Relaxed structures: amorphous Si50Y38Al12 oxynitride with 15% N

A learned potential made each cell by melting and quenching, and DFT then relaxed it at 0 K.

A cell of the glass, with its volume free (Al5N9O53Si19Y14), relaxed in r2SCAN+rVV10:
100
Lattice="10.905 0 0 0 10.905 0 0 0 10.905" pbc="T T T"
Y 0.269 8.764 0.096
O 5.512 0.495 0.379
Si 0.023 0.856 0.544
Y 2.719 6.461 0.921
O 7.858 6.429 0.973
O 9.883 10.531 1.019
Al 6.534 2.179 1.09
O 1.981 3.878 1.119
O 8.074 1.378 1.313
Y 5.329 9.39 1.296
O 9.549 4.352 1.447
O 3.518 8.312 1.531
O 0.764 7.451 1.818
O 7.543 9.605 1.774
O 0.367 1.64 1.937
N 6.988 3.86 1.878
Si 8.142 5.073 1.895
Si 8.527 10.871 2.018
N 5.34 2.064 2.57
Y 2.343 2.138 2.745
O 3.865 10.657 2.672
O 3.308 6.193 3.092
Y 9.248 2.737 3.172
Y 7.79 7.782 3.155
Si 6.173 3.388 3.318
O 8.256 5.707 3.357
Si 0.338 7.64 3.407
O 5.648 8.41 3.439
O 9.822 8.447 3.417
Si 4.867 0.734 3.477
N 8.911 0.419 3.6
Y 3.413 8.408 3.681
O 5.086 4.441 3.943
O 1.3 8.825 4.046
O 2.386 3.859 4.055
Si 3.571 4.982 4.111
O 0.501 6.318 4.298
O 5.949 10.74 4.274
N 7.317 2.942 4.497
O 1.435 0.954 4.646
O 3.872 1.448 4.574
Y 10.637 10.386 4.674
O 10.279 3.465 4.989
Al 5.874 9.087 5.207
O 7.535 8.404 5.291
Si 2.77 0.664 5.511
Y 7.521 0.858 5.459
Y 1.043 4.878 5.736
O 3.423 5.497 5.663
O 4.667 7.883 5.833
O 3.142 10.027 5.79
Al 6.918 3.697 6.136
O 9.542 1.22 6.254
N 9.931 9.103 6.388
O 5.794 2.273 6.54
Si 9.805 2.825 6.46
Al 4.802 6.25 6.495
Si 8.632 8.043 6.461
O 8.952 6.478 6.557
O 6.157 10.269 6.678
O 6.113 5.123 6.76
O 2.971 1.599 6.878
N 8.464 3.642 7.162
O 0.293 3.052 7.301
Si 4.474 2.103 7.459
O 1.557 6.364 7.467
Y 2.533 8.557 7.49
O 1.065 10.45 7.592
Al 8.713 5.325 7.84
Si 10.652 9.498 7.837
O 7.818 8.377 7.865
O 4.578 6.552 8.232
Si 5.673 10.366 8.204
O 4.171 3.435 8.26
O 4.647 9.122 8.468
N 4.807 0.864 8.62
Y 1.163 1.587 8.617
O 10.255 5.445 8.727
Si 0.587 6.551 8.768
N 0.363 8.233 8.779
O 9.562 10.226 8.887
Si 8.21 9.348 9.09
Y 5.59 4.698 9.173
O 7.641 5.811 9.289
O 6.921 10.291 9.27
Si 4.59 7.72 9.381
O 1.758 3.536 9.497
O 3.046 7.847 9.821
Si 4.908 1.495 10.193
O 10.545 1.965 10.311
O 5.992 2.736 10.341
O 0.978 6.244 10.35
O 8.527 8.266 10.292
Si 7.422 7.01 10.413
N 5.833 7.558 10.483
Y 10.849 4.196 10.637
O 3.931 4.842 10.644
Si 2.868 3.616 10.662
O 1.142 10.824 10.711
O 3.468 2.08 10.757

A cell of the glass, with its volume free (Al4N9O53Si19Y15), relaxed in r2SCAN+rVV10:
100
Lattice="10.8495 0 0 0 10.8495 0 0 0 10.8495" pbc="T T T"
O 2.431 4.43 0.135
O 9.038 4.601 0.202
O 1.514 10.627 0.311
O 7.396 2.809 0.369
N 7.741 0.16 0.624
O 1.2 7.75 0.635
Si 2.567 2.868 0.698
N 9.514 8.834 0.673
O 5.867 7.6 0.821
N 4.7 10.165 0.833
Y 9.634 2.346 1.094
Si 6.166 6.003 1.195
N 1.106 2.301 1.375
Y 2.785 6.281 1.398
Si 10.639 7.846 1.422
Si 8.938 10.222 1.546
Y 5.797 1.538 1.573
Si 1.016 0.6 1.658
O 3.838 2.631 1.675
Si 9.003 5.258 1.718
O 10.199 6.314 1.701
Si 5.024 8.789 1.683
O 4.849 5.444 1.868
N 10.213 0.379 1.99
O 7.556 5.921 2.044
O 3.756 8.081 2.505
O 9.353 4.017 2.682
O 2.244 4.889 2.927
O 1.695 0.032 3.008
O 0.218 8.362 2.958
O 5.962 9.016 3.028
O 6.132 3.152 3.073
O 8.467 9.743 3.127
O 6.679 0.727 3.51
Y 4.145 3.872 3.607
Si 7.001 10.048 3.819
Y 0.671 3.745 3.928
Y 2.482 9.192 3.969
O 10.001 2.151 4.305
Y 7.783 2.69 4.316
O 9.913 6.277 4.34
Y 10.408 0.114 4.353
Si 10.792 7.66 4.416
O 2.461 2.305 4.496
O 5.183 5.535 4.791
O 1.436 7.471 4.982
Y 5.371 7.725 5.007
O 10.093 8.797 5.312
O 6.689 9.47 5.303
O 7.578 7.075 5.42
Si 8.778 6.03 5.51
O 8.578 0.136 5.745
O 8.439 4.481 5.722
O 3.79 9.131 5.664
O 1.612 10.824 5.725
O 1.244 4.8 5.803
Si 2.375 1.464 5.884
N 3.857 3.862 6.387
Si 4.874 5.197 6.365
N 7.05 2.341 6.47
Y 8.365 8.916 6.619
O 3.651 0.859 6.772
O 9.666 6.481 6.845
Si 8.1 1.135 6.943
O 1.629 2.464 6.947
Si 2.204 4.008 6.88
O 4.473 6.701 6.953
Al 2.916 9.967 6.998
Y 1.225 6.709 7.164
Al 7.637 3.912 7.293
O 6.206 4.942 7.291
O 9.635 1.619 7.403
O 1.879 8.726 7.793
Y 5.005 2.467 7.967
O 7.55 0.324 8.298
N 2.026 4.95 8.271
Si 9.11 6.503 8.452
N 7.796 7.527 8.505
Si 10.156 0.721 8.649
O 9.723 9.941 8.617
O 0.897 0.496 8.73
O 8.561 4.924 8.666
O 7.219 3.056 8.94
Y 5.544 6.807 8.912
O 10.54 7.023 9.04
O 3.471 10.433 9.102
O 4.501 4.194 9.206
O 5.687 9.107 9.313
Si 3.124 4.959 9.53
Y 0.694 8.949 9.642
Al 2.236 0.64 9.793
O 5.616 0.999 9.852
Al 7.486 1.373 9.928
O 9.456 1.514 9.897
Y 7.891 9.257 9.892
O 3.576 6.474 10.042
Si 4.874 10.34 10.01
O 2.931 2.134 10.125
Si 7.69 4.149 10.144
O 6.592 5.365 10.547

A cell of the glass, with its volume free (Al5N10O53Si19Y15), relaxed in r2SCAN+rVV10:
102
Lattice="10.9435 0 0 0 10.9435 0 0 0 10.9435" pbc="T T T"
O 3.563 3.13 0.09
Y 4.995 1.3 0.37
O 1.625 6.056 0.585
Si 0.29 9.952 0.649
O 1.242 2.589 0.8
O 3.878 7.926 0.997
N 0.048 8.308 1.004
O 5.411 10.193 0.954
O 9.883 10.725 1.101
Y 10.07 2.143 1.318
Si 2.675 2.997 1.434
Y 6.779 5.53 1.411
O 6.52 7.755 1.46
Y 8.621 8.609 1.474
O 1.657 10.371 1.453
Si 5.21 8.712 1.603
O 10.821 4.672 1.893
O 8.781 6.435 1.968
Si 1.32 5.421 2.081
N 3.338 1.658 2.277
N 8.291 3.878 2.264
O 5.95 2.218 2.39
N 2.626 4.393 2.45
Si 9.391 5.09 2.699
Y 2.459 8.457 2.688
Al 1.862 0.561 2.81
O 5.261 5.355 3.041
O 8.63 1.258 3.068
N 0.4 1.526 3.221
O 1.362 6.564 3.207
O 4.837 8.753 3.211
Si 4.622 2.016 3.323
Al 7.49 2.62 3.293
Si 3.86 4.773 3.594
O 8.303 9.028 3.717
Si 9.946 1.191 4.037
N 2.475 10.236 3.985
O 9.837 5.281 4.226
O 4.288 3.317 4.25
O 4.858 0.821 4.365
O 10.756 8.412 4.845
Si 9.38 9.251 4.894
O 3.514 5.513 5.003
Y 6.205 8.669 4.981
O 10.036 10.784 4.988
Si 3.607 10.932 5.027
O 9.776 2.38 5.127
N 6.997 2.825 5.083
Y 0.362 6.32 5.325
O 7.391 6.616 5.385
O 2.293 7.686 5.643
O 6.927 10.843 5.671
Y 5.938 4.894 5.771
O 4.38 9.823 5.926
O 2.582 0.862 5.965
Si 6.574 1.468 6.019
Y 1.371 9.697 6.022
Y 0.843 2.406 6.145
O 5.009 7.161 6.114
Si 3.466 6.726 6.224
Al 8.652 3.033 6.354
O 1.379 4.529 6.368
O 8.678 9.114 6.368
Si 8.144 6.321 6.8
O 7.976 4.661 6.881
O 5.279 1.502 7.03
O 9.777 6.449 7.045
O 7.867 1.556 7.134
Al 8.035 10.651 7.169
O 10.098 3.205 7.382
O 0.454 8.655 7.745
Si 2.235 4.657 7.773
N 3.141 6.065 7.77
O 0.712 0.986 7.875
O 3.101 3.226 7.905
O 5.647 4.171 7.975
Y 4.644 10.371 8.032
N 7.484 7.108 8.126
O 2.675 9.64 8.085
O 6.797 9.795 8.167
Al 4.731 2.552 8.356
O 9.328 10.648 8.403
Y 9.459 8.24 8.566
Y 9.835 4.678 8.825
Si 1.433 9.166 8.933
Si 10.56 0.536 9.014
O 1.204 4.364 9.03
Si 6.771 8.336 9.031
O 3.936 1.113 9.311
O 5.169 8.298 9.323
Si 6.371 4.23 9.484
Y 1.874 2.26 9.613
O 5.946 2.658 9.814
O 7.915 4.452 9.88
O 10.431 6.627 9.863
O 1.818 7.9 9.906
N 0.567 10.282 9.906
O 10.378 1.828 9.991
Y 3.856 6.723 9.968
O 7.895 8.598 10.216
O 5.538 5.306 10.439
Si 0.621 7.182 10.856

A cell of the glass, with its volume free (Al5N9O53Si19Y14), relaxed in r2SCAN+rVV10:
100
Lattice="10.7118 0 0 0 10.7118 0 0 0 10.7118" pbc="T T T"
O 0.179 2.518 0.232
Y 1.423 4.698 0.32
O 10.299 10.375 0.449
N 5.092 3.199 0.674
Si 4.161 7.087 0.733
Y 0.565 8.07 0.696
N 3.671 5.498 0.786
O 8.772 8.212 0.808
Y 8.147 0.009 0.937
O 6.307 9.309 0.933
Al 8.378 4.96 1.018
O 2.994 8.184 1.011
Si 6.674 2.501 1.063
Y 3.242 10.586 1.413
Si 0.113 2.301 1.804
O 7.431 3.761 1.821
Si 4.208 4.228 1.796
O 5.149 7.158 2.073
O 6.654 1.296 2.17
N 0.982 6.378 2.157
O 1.467 1.524 2.341
O 2.754 3.629 2.3
O 10.692 3.868 2.335
Si 5.759 8.68 2.326
Al 8.602 7.685 2.44
O 9.589 1.432 2.469
N 8.876 5.884 2.536
O 1.371 9.295 2.565
Si 10.526 5.441 2.936
O 4.454 9.382 2.938
O 3.958 1.368 3.011
O 4.998 4.49 3.154
O 7.078 8.268 3.223
Si 2.655 2.278 3.272
Y 2.753 7.505 3.284
O 9.615 8.633 3.534
Y 6.915 5.074 3.836
Si 0.365 9.272 3.856
Si 9.555 1.123 4.117
O 8.16 0.384 4.369
Y 6.152 1.543 4.397
O 0.088 0.05 4.46
O 10.662 5.417 4.562
O 2.252 2.45 4.784
O 7.45 3.386 4.849
O 10.04 2.352 4.99
N 1.19 8.275 4.951
Y 7.819 9.025 5.278
O 5.892 10.197 5.323
O 2.583 6.034 5.365
O 7.702 6.335 5.641
Al 0.833 6.496 5.701
O 5.203 5.859 5.922
O 3.699 8.712 5.888
Y 9.31 4.158 6.123
Si 2.107 8.884 6.279
Y 1.064 1.617 6.378
O 5.324 2.012 6.426
Si 3.686 5.535 6.433
Si 5.116 9.37 6.495
O 3.506 3.979 6.742
Si 6.489 6.612 6.697
O 9.223 9.466 6.836
N 6.286 8.242 6.948
O 10.442 6.1 6.996
O 1.814 10.259 6.994
Si 4.109 2.586 7.263
O 1.631 7.622 7.264
O 8.161 1.212 7.481
O 0.003 3.107 7.474
O 2.94 1.598 7.743
O 4.78 10.333 7.756
Si 8.873 10.545 7.938
O 3.596 6.18 7.983
O 8.279 4.152 8.132
O 6.642 5.958 8.205
Al 10.608 7.122 8.443
O 10.27 0.513 8.591
Y 6.304 1.076 8.612
O 4.933 2.936 8.736
Si 2.519 7.303 8.672
Al 3.214 10.576 8.733
O 8.893 6.88 8.942
O 3.168 8.723 8.918
Si 8.214 5.404 9.143
Y 9.504 2.649 9.208
O 0.011 8.777 9.203
O 7.89 10.026 9.186
Y 5.042 5.067 9.611
N 1.331 6.564 9.642
Si 0.296 10.293 9.721
Y 7.101 8.042 9.785
O 1.83 10.647 9.958
O 2.819 3.363 10.052
O 5.047 7.262 10.12
N 4.25 0.732 10.195
Si 4.074 2.378 10.201
O 9.438 4.748 10.312
N 7.53 1.892 10.436
O 7.181 5.581 10.496

A cell of the glass, with its volume free (Al4N9O53Si19Y15), relaxed in r2SCAN+rVV10:
100
Lattice="10.928 0 0 0 10.928 0 0 0 10.928" pbc="T T T"
O 4.736 6.766 0.19
O 10.462 6.361 0.519
Y 10.546 0.15 0.661
O 6.484 1.01 0.711
O 1.7 10.594 0.847
N 1.616 4.271 0.853
O 4.05 9.68 0.953
O 3.213 2.193 1.125
O 6.998 7.362 1.244
Si 0.765 5.601 1.462
O 6.325 4.705 1.561
Al 5.594 6.288 1.612
Y 8.41 5.614 1.662
N 1.827 6.919 1.75
Y 5.416 2.649 1.786
Y 6.08 9.912 1.759
Si 2.523 3.417 1.984
O 9.791 1.413 2.393
O 3.832 4.054 2.687
N 10.646 5.117 2.685
Y 2.822 10.541 2.806
O 4.757 0.564 2.946
O 10.575 9.958 2.866
O 8.323 3.833 2.972
O 4.919 6.613 3.196
O 7.941 10.518 3.193
O 1.649 2.685 3.312
Si 9.503 0.146 3.362
Si 2.048 7.243 3.383
Y 10.265 3.139 3.835
O 8.723 6.623 3.772
N 3.096 8.526 3.796
O 6.048 2.734 3.934
Si 10.26 6.193 3.904
N 5.901 9.015 3.918
Si 4.661 7.943 4.162
Si 7.438 3.533 4.285
O 2.451 5.862 4.329
N 0.519 7.401 4.289
Si 7.236 9.74 4.564
Y 4.482 4.897 4.664
O 2.51 0.637 4.834
O 9.846 0.411 4.928
Si 2.166 2.228 4.857
Y 4.975 1.117 5.085
O 8.495 2.642 5.141
N 6.886 4.846 5.206
O 8.444 8.872 5.187
O 3.498 2.986 5.294
O 10.489 5.258 5.301
Y 10.657 9.272 5.29
O 6.829 0.043 5.541
Al 1.152 6.091 5.528
O 4.736 7.105 5.633
O 0.82 2.632 5.736
Y 8.183 6.811 6.076
Y 8.462 0.994 6.743
Si 6.614 4.225 6.737
O 6.458 2.594 7.045
O 1.987 6.02 6.998
O 10.02 7.667 7.03
O 5.121 4.759 7.087
O 4.341 9.175 7.12
Si 5.016 7.738 7.164
O 4.432 1.036 7.274
O 0.814 9.491 7.307
Si 0.517 2.448 7.408
O 6.645 7.676 7.401
O 7.9 4.774 7.605
O 9.254 10.107 7.708
N 9.888 2.222 7.848
Y 2.787 10.463 7.837
O 1.687 1.486 7.955
Si 10.331 8.97 8.004
Si 5.379 1.926 8.199
O 1.005 3.85 8.195
Si 1.641 5.3 8.362
O 4.536 6.898 8.508
Al 4.727 5.003 8.799
O 6.533 1.01 8.935
O 4.659 3.065 9.112
Si 7.935 4.93 9.264
O 2.965 5.044 9.293
O 0.695 6.27 9.265
Al 9.627 2.284 9.631
O 6.346 5.177 9.578
N 8.627 6.42 9.618
O 10.395 8.496 9.609
O 2.57 9.059 9.742
O 3.359 0.537 9.844
Si 10.203 6.867 9.913
Y 6.534 7.557 9.876
Y 2.307 2.565 9.998
O 8.621 3.693 10.051
Si 7.172 0.395 10.303
O 8.758 0.799 10.282
O 0.197 1.893 10.506
O 6.938 9.721 10.48
Y 2.782 7.062 10.606
Si 2.971 10.229 10.797

A cell of the glass, with its volume free (Al4N10O52Si20Y14), relaxed in r2SCAN+rVV10:
100
Lattice="10.8825 0 0 0 10.8825 0 0 0 10.8825" pbc="T T T"
N 1.893 4.192 0.186
O 10.157 4.802 0.365
O 5.587 1.478 0.527
Al 1.097 5.853 0.529
O 8.083 3.319 0.645
O 2.445 6.963 0.601
O 9.946 1.843 0.843
O 9.598 10.152 0.887
Si 5.666 8.168 1.068
O 4.711 4.362 1.157
Si 9.732 3.437 1.266
N 2.264 1.521 1.357
Si 1.876 3.158 1.543
Y 8.013 0.993 1.588
O 7.168 8.017 1.638
O 4.924 9.564 1.594
Y 8.955 6.566 1.705
O 4.763 7.091 1.891
O 0.382 3.336 2.135
O 0.394 6.256 2.136
Y 2.672 8.453 2.072
N 0.952 10.166 2.215
Si 10.18 9.776 2.389
O 7.166 5.262 2.494
Si 2.04 0.515 2.746
Si 4.331 4.031 2.652
O 9.813 8.267 2.659
O 2.721 3.811 2.762
O 9.275 4.024 2.849
O 4.914 2.559 2.969
Si 4.948 10.162 3.143
O 9.144 10.712 3.334
N 6.366 0.207 3.367
N 3.391 10.636 3.46
Si 7.822 4.253 3.599
Si 0.738 6.508 3.722
Y 6.107 6.707 3.679
O 4.644 5.095 3.864
O 1.981 7.542 3.928
O 1.482 1.363 4.044
Si 5.856 1.766 3.965
N 7.337 2.652 4.027
O 5.147 8.823 4.156
Y 0.408 3.211 4.373
O 1.361 5.184 4.39
Al 7.797 10.375 4.447
O 10.195 6.674 4.536
N 7.878 5.234 5
O 5.015 1.502 5.325
O 9.696 2.316 5.413
N 7.415 8.813 5.41
Y 3.183 5.801 5.487
Si 8.143 2.235 5.562
Si 9.31 5.862 5.625
Y 2.804 0.773 5.691
O 7.724 0.645 5.795
Si 5.696 8.663 5.757
O 5.331 7.067 5.966
O 10.274 4.681 6.251
N 1.952 3.404 6.4
O 7.241 2.937 6.729
O 10.002 9.157 6.657
O 4.515 4.399 6.76
O 8.778 6.848 6.848
Si 8.494 8.504 6.752
O 4.926 9.694 6.755
O 1.317 10.732 6.9
Si 0.826 4.556 7.059
N 1.533 6.06 7.081
Y 5.991 1.046 7.247
Si 3.398 3.366 7.34
Y 6.682 4.999 7.274
O 3.88 1.823 7.605
Si 0.332 9.717 7.649
O 1.4 8.539 8.145
O 7.728 8.943 8.088
Si 1.653 6.954 8.462
O 0.369 4.105 8.622
O 3.058 3.892 8.879
O 8.472 4.631 8.896
O 3.228 6.985 8.9
Y 3.923 9.082 8.972
O 10.476 10.123 9.062
O 5.238 0.082 9.2
O 6.952 2.02 9.223
O 5.95 4.687 9.394
O 1.491 1.909 9.601
Si 1.589 3.503 9.563
Al 9.757 5.548 9.646
O 0.577 6.421 9.658
Al 7.338 3.687 9.927
Y 8.688 9.064 10.009
Si 6.325 0.833 10.156
O 2.707 10.254 10.299
Y 3.573 1.335 10.367
O 9.014 6.978 10.442
O 5.36 7.992 10.372
Y 4.272 5.74 10.531
O 7.418 10.697 10.701
Y 0.562 0.302 10.869
